Relaxed structures from a DFT study of an interstitial O2 molecule in amorphous InGaZnO4 of low density (5.53 g/cm³)

They can include metastable forms and reference structures, such as a clean host or a free molecule. Learned potentials proposed many of the starting structures, and made any amorphous part.

A periodic cell (Ga24In24O98Zn24, charge -2), relaxed in HSE06:
170
Lattice="13.1141 0 0 0 13.1141 0 0 0 13.1141" pbc="T T T"
Ga 7.23 3.453 0.006
O 5.436 3.09 0.26
In 9.389 6.345 0.443
O 11.98 0.416 0.488
O 11.63 10.223 0.52
O 7.721 1.728 0.631
O 3.497 5.338 0.648
O 11.317 5.745 0.64
Zn 0.427 9.935 0.573
O 2.122 2.437 0.699
O 6.039 12.342 0.902
Zn 1.829 4.296 0.953
O 8.081 4.711 1.05
O 6.405 9.326 1.061
Ga 4.588 9.87 1.127
In 7.616 11.066 1.074
O 3.531 8.315 1.197
O 2.138 12.418 1.269
O 6.03 6.615 1.691
Ga 4.204 6.703 1.679
Ga 2.522 1.019 1.796
O 9.745 0.514 1.878
Zn 4.648 3.154 2.042
O 4.354 1.14 2.088
O 9.273 7.653 2.119
In 10.709 9.231 2.064
Ga 11.564 0.714 2.248
O 9.268 10.66 2.183
Zn 12.275 5.801 2.339
O 1.164 9.839 2.35
Ga 8.291 1.537 2.364
O 12.278 7.766 2.451
O 4.141 10.876 2.62
O 0.803 4.676 2.666
Ga 2.314 11.233 2.682
O 11.722 2.477 2.822
Ga 7.541 4.567 2.858
In 7.248 7.838 2.934
In 5.388 12.666 2.923
O 8.811 3.132 3.18
O 1.529 1.299 3.276
O 5.998 3.766 3.306
O 6.836 11.236 3.303
Zn 0.424 2.816 3.431
O 3.41 6.455 3.352
Ga 0.11 8.928 3.532
O 7.107 0.814 3.557
O 3.312 3.639 3.552
O 12.259 12.847 3.58
Ga 2.252 5.092 3.742
Ga 10.503 3.392 3.813
O 7.966 6.019 3.836
Zn 9.798 6.654 3.781
O 11.114 5.159 3.891
O 11.671 9.929 3.922
O 5.47 8.264 3.955
Zn 8.661 11.014 3.988
O 1.968 11.62 4.422
O 7.984 9.161 4.483
Ga 4.487 6.994 4.747
Ga 11.494 11.601 4.676
In 5.957 10.077 4.78
In 0.903 0.219 4.962
In 4.782 3.554 5.048
O 0.499 8.181 5.139
O 9.787 11.917 5.23
Ga 6.727 1.074 5.322
O 4.918 1.5 5.309
O 0.315 2.207 5.448
O 1.683 5.488 5.427
O 4.904 11.788 5.404
O 10.318 7.33 5.491
O 10.463 3.174 5.637
O 5.149 5.555 5.721
O 3.429 7.971 5.856
Zn 3.037 11.567 6
Ga 1.761 7.244 6.081
Zn 8.827 8.496 6.065
O 12.635 12.086 6.053
O 7.101 2.683 6.205
In 11.1 5.319 6.177
Zn 11.941 8.215 6.196
Zn 1.355 3.723 6.349
O 7.313 12.891 6.506
O 2.114 0.088 6.837
Zn 3.604 1.253 6.762
O 3.18 3.207 6.782
O 5.98 9.688 6.846
In 11.975 2.147 6.949
O 12.659 4.158 7.079
In 8.893 2.946 7.182
O 7.672 7.347 7.271
In 9.185 12.319 7.255
Zn 4.314 8.808 7.364
O 8.929 10.032 7.425
O 9.515 4.889 7.462
O 11.868 6.732 7.55
O 11.883 9.546 7.49
In 5.676 11.848 7.47
O 10.125 1.326 7.591
In 5.915 5.938 7.582
O 3.518 10.555 7.633
Ga 12.545 11.219 7.651
O 1.488 7.262 7.848
Zn 6.102 2.127 7.881
O 4.969 0.614 8.153
Zn 0.235 5.712 8.205
Ga 8.8 6.297 8.35
O 10.943 11.845 8.396
O 5.325 3.9 8.531
In 7.276 9.309 8.457
O 4.655 7.29 8.608
O 12.62 1.144 8.666
Zn 10.409 9.923 8.8
O 0.817 11.384 8.838
In 3.322 3.61 8.94
O 7.665 2.61 8.951
O 1.593 4.654 9.006
O 7.309 5.516 9.067
In 1.381 0.337 9.153
Ga 2.569 10.724 9.165
O 6.492 11.089 9.23
Zn 2.711 7.363 9.269
Zn 11.745 7.589 9.329
O 8.679 12.989 9.382
O 9.786 7.23 9.528
In 10.816 0.443 9.633
O 2.862 1.74 9.627
Ga 6.667 4.08 10.01
O 7.145 8.226 10.137
O 2.346 9.184 10.147
O 3.043 12.172 10.112
Zn 4.52 0.393 10.156
O 11.896 9.345 10.257
Ga 7.997 1.469 10.426
O 12.871 6.334 10.398
Zn 5.743 7.019 10.391
O 9.166 9.876 10.433
Zn 7.894 11.591 10.527
Ga 1.278 5.155 10.769
Zn 0.536 9.706 10.84
O 6.386 0.699 11.016
O 5.511 5.159 10.984
O 2.603 6.519 11.033
Ga 8.844 8.012 10.951
O 0.782 0.763 11.226
O 9.727 1.465 11.191
O 2.982 3.988 11.176
O 7.614 3.28 11.358
O 11.322 12.268 11.357
In 2.273 2.107 11.765
In 10.692 10.22 11.82
O 0.301 3.957 11.87
Ga 3.98 5.424 11.942
O 3.77 0.624 12.135
O 4.76 7.361 12.072
O 10.415 7.96 12.236
In 2.918 8.414 12.213
O 0.874 11.195 12.184
Ga 12.927 12.717 12.234
In 12.35 6.91 12.345
O 7.969 7.014 12.276
Zn 2.837 11.969 12.291
O 0.768 8.38 12.502
O 8.707 11.664 12.453
O 0.678 5.119 12.744
O 3.772 10.316 12.653
In 9.919 0.25 12.852
In 5.64 0.981 13.015
Zn 6.367 7.61 13.109
